Relaxed structures from a DFT study of Cl on Se's site next to Cl on Se's site in WSe2 (P63/mmc); 2H polytype, at the measured lattice

They can include metastable forms, forms that only their symmetry keeps from distorting, and reference structures, such as a clean host or a free molecule. Many lattices were held, and may come from another functional. Learned potentials proposed many of the starting structures, and made any amorphous part.

A supercell with the defect (2 Cl, 78 Se and 40 W atoms), relaxed in r2SCAN:
120
Lattice="6.564 -11.3692 0 3.282 0 12.96 -11.487 -8.5269 0" pbc="T T T"
Se -3.283 -18.951 1.574
Se -4.925 -16.106 1.576
Se -1.644 -16.108 1.566
Se -6.564 -13.268 1.573
Se -3.282 -13.267 1.57
Se -0.001 -13.265 1.569
Se 3.283 -13.265 1.572
Se -8.207 -10.424 1.569
Se -4.922 -10.425 1.568
Se -1.64 -10.424 1.57
Se 1.643 -10.423 1.573
Se 4.921 -10.425 1.579
Se -6.566 -7.581 1.565
Se -3.28 -7.581 1.568
Se 0.001 -7.581 1.571
Se 3.284 -7.582 1.573
Se -4.923 -4.738 1.567
Se -1.64 -4.738 1.571
Se 1.641 -4.739 1.572
Se -0.002 -1.894 1.57
W -4.923 -18.002 3.243
W -1.641 -18.002 3.237
W -6.564 -15.161 3.245
W -3.283 -15.16 3.24
W 0 -15.161 3.235
W -8.205 -12.317 3.24
W -4.922 -12.318 3.24
W -1.641 -12.318 3.239
W 1.641 -12.319 3.24
W 4.923 -12.319 3.245
W -9.846 -9.477 3.24
W -6.565 -9.475 3.235
W -3.282 -9.475 3.238
W 0.001 -9.475 3.24
W 3.282 -9.475 3.245
W -4.923 -6.632 3.234
W -1.64 -6.633 3.239
W 1.642 -6.633 3.241
W -3.283 -3.792 3.239
W 0 -3.79 3.24
Se -3.281 -18.952 4.906
Se -4.92 -16.109 4.915
Se -1.64 -16.106 4.904
Se -6.563 -13.264 4.91
Se -3.281 -13.265 4.909
Se -0.001 -13.268 4.907
Se 3.28 -13.268 4.911
Se -8.203 -10.422 4.91
Se -4.924 -10.42 4.906
Se -1.642 -10.422 4.908
Se 1.639 -10.424 4.911
Se 4.925 -10.423 4.914
Se -6.562 -7.581 4.902
Se -3.284 -7.579 4.906
Se 0 -7.58 4.909
Se 3.282 -7.58 4.913
Se -4.926 -4.74 4.907
Se -1.642 -4.738 4.908
Se 1.642 -4.738 4.91
Se 0.002 -1.898 4.912
Cl -1.636 -18.003 7.836
Se -4.92 -12.313 8.034
Se -1.638 -12.299 8.042
Se 1.636 -12.321 8.046
Se 4.906 -12.327 8.045
Se -3.267 -9.472 8.042
Se 3.297 -9.471 8.046
Se -1.642 -6.625 8.046
Se 0.001 -3.784 8.049
Se -3.223 -15.177 8.081
Se -0.056 -15.183 8.079
Se 3.258 -15.175 8.051
Se 0.016 -9.465 8.054
Se 6.618 -9.506 8.08
Se -6.551 -9.414 8.08
Se -4.972 -6.664 8.078
Se 1.656 -6.621 8.058
Se 4.952 -6.632 8.053
Se 3.293 -3.764 8.052
Se 1.638 -0.886 8.079
W -1.639 -16.316 9.72
W 1.614 -16.12 9.72
W 3.268 -13.276 9.72
W -3.272 -13.222 9.719
W -0.016 -13.233 9.72
W -4.882 -10.431 9.719
W -1.633 -10.413 9.72
W 1.658 -10.422 9.72
W 4.91 -10.449 9.719
W 8.39 -10.316 9.721
W -3.262 -7.6 9.719
W 0.003 -7.566 9.72
W 3.305 -7.578 9.72
W 6.594 -7.588 9.72
W -6.743 -7.474 9.719
W -1.647 -4.735 9.72
W 1.652 -4.717 9.72
W 4.938 -4.726 9.72
W -0.033 -1.894 9.719
W 3.288 -1.866 9.719
Se -3.223 -15.176 11.36
Se -0.056 -15.183 11.361
Se 3.258 -15.174 11.39
Se -4.919 -12.313 11.404
Se -1.638 -12.299 11.397
Se 1.636 -12.32 11.393
Se 4.906 -12.327 11.394
Se 8.203 -12.256 11.36
Se -3.267 -9.472 11.396
Se 0.016 -9.464 11.386
Se 3.297 -9.47 11.394
Se 6.618 -9.506 11.361
Se -6.551 -9.414 11.358
Se -4.972 -6.664 11.361
Se -1.643 -6.625 11.393
Se 1.657 -6.62 11.382
Se 4.952 -6.632 11.386
Se 0.001 -3.782 11.391
Se 3.293 -3.762 11.388
Cl -1.64 -18.002 11.604

The perfect crystal (WSe2), relaxed in r2SCAN with the lattice held:
{"group": "P6_3/mmc", "cell": {"a": 3.282, "c": 12.96}, "sites": [["Se", "4f", "1/3", "2/3", 0.1213], ["W", "2d", "1/3", "2/3", 0.75]]}

A supercell with the defect (1 Cl, 79 Se and 40 W atoms, charge +1), relaxed in r2SCAN:
120
Lattice="6.564 -11.3692 0 3.282 0 12.96 -11.487 -8.5269 0" pbc="T T T"
Se -3.287 -18.949 1.571
Se -4.927 -16.107 1.571
Se -1.646 -16.107 1.57
Se -6.568 -13.264 1.571
Se -3.286 -13.264 1.571
Se -0.005 -13.265 1.571
Se 3.279 -13.264 1.572
Se -8.209 -10.422 1.57
Se -4.927 -10.422 1.57
Se -1.646 -10.423 1.571
Se 1.636 -10.423 1.572
Se 4.918 -10.426 1.572
Se -6.568 -7.58 1.57
Se -3.287 -7.581 1.571
Se -0.005 -7.581 1.571
Se 3.277 -7.581 1.571
Se -4.928 -4.738 1.571
Se -1.646 -4.739 1.571
Se 1.636 -4.738 1.571
Se -0.008 -1.894 1.571
W -4.927 -18.002 3.239
W -1.645 -18.001 3.239
W -6.569 -15.16 3.239
W -3.286 -15.159 3.239
W -0.004 -15.159 3.239
W -8.209 -12.317 3.239
W -4.927 -12.317 3.239
W -1.645 -12.317 3.24
W 1.637 -12.317 3.24
W 4.918 -12.318 3.244
W -9.851 -9.475 3.238
W -6.568 -9.474 3.239
W -3.286 -9.475 3.239
W -0.005 -9.475 3.24
W 3.277 -9.476 3.24
W -4.927 -6.632 3.239
W -1.645 -6.633 3.239
W 1.636 -6.633 3.239
W -3.286 -3.79 3.239
W -0.005 -3.79 3.239
Se -3.286 -18.95 4.907
Se -4.927 -16.107 4.907
Se -1.645 -16.106 4.907
Se -6.568 -13.265 4.907
Se -3.286 -13.264 4.908
Se -0.005 -13.265 4.909
Se 3.276 -13.266 4.91
Se -8.209 -10.423 4.906
Se -4.927 -10.422 4.908
Se -1.646 -10.422 4.909
Se 1.636 -10.422 4.909
Se 4.919 -10.421 4.909
Se -6.568 -7.58 4.908
Se -3.287 -7.58 4.908
Se -0.005 -7.58 4.909
Se 3.278 -7.58 4.908
Se -4.928 -4.738 4.908
Se -1.646 -4.738 4.908
Se 1.637 -4.738 4.907
Se -0.003 -1.896 4.908
Se -1.649 -17.998 8.047
Se 4.926 -12.326 8.047
Se -6.564 -9.484 8.047
Se 6.575 -9.469 8.048
Se -0.007 -3.784 8.048
Se 3.292 -3.783 8.048
Se 1.642 -0.947 8.049
Se -3.28 -15.158 8.057
Se -0.002 -15.16 8.054
Se 3.281 -15.161 8.055
Se -4.92 -12.316 8.056
Se -1.639 -12.317 8.054
Se 1.644 -12.319 8.054
Se -3.281 -9.476 8.054
Se 0.004 -9.473 8.052
Se 3.289 -9.475 8.054
Se -4.928 -6.635 8.054
Se -1.642 -6.631 8.053
Se 1.644 -6.627 8.054
Se 4.929 -6.628 8.055
W -1.641 -16.109 9.728
W 1.638 -16.108 9.723
W -3.279 -13.263 9.726
W 0.002 -13.265 9.723
W 3.286 -13.265 9.726
W -4.924 -10.421 9.727
W -1.638 -10.421 9.722
W 1.646 -10.423 9.721
W 4.939 -10.429 9.719
W 8.206 -10.414 9.711
W -6.578 -7.588 9.72
W -3.284 -7.581 9.722
W 0.001 -7.576 9.721
W 3.289 -7.576 9.722
W 6.568 -7.581 9.728
W -1.639 -4.736 9.726
W 1.643 -4.721 9.719
W 4.925 -4.734 9.728
W -0.005 -1.899 9.71
W 3.29 -1.899 9.71
Cl 1.642 -0.948 11.286
Se -1.644 -18.007 11.394
Se -3.279 -15.157 11.397
Se 0.002 -15.158 11.394
Se 3.28 -15.161 11.394
Se -4.919 -12.316 11.397
Se -1.637 -12.314 11.394
Se 1.643 -12.315 11.392
Se 4.93 -12.318 11.393
Se -6.568 -9.477 11.393
Se -3.278 -9.473 11.393
Se 0.006 -9.471 11.39
Se 3.291 -9.476 11.388
Se 6.57 -9.479 11.394
Se -4.93 -6.637 11.389
Se -1.641 -6.633 11.391
Se 1.644 -6.624 11.387
Se 4.925 -6.631 11.395
Se 0.003 -3.784 11.393
Se 3.282 -3.783 11.393
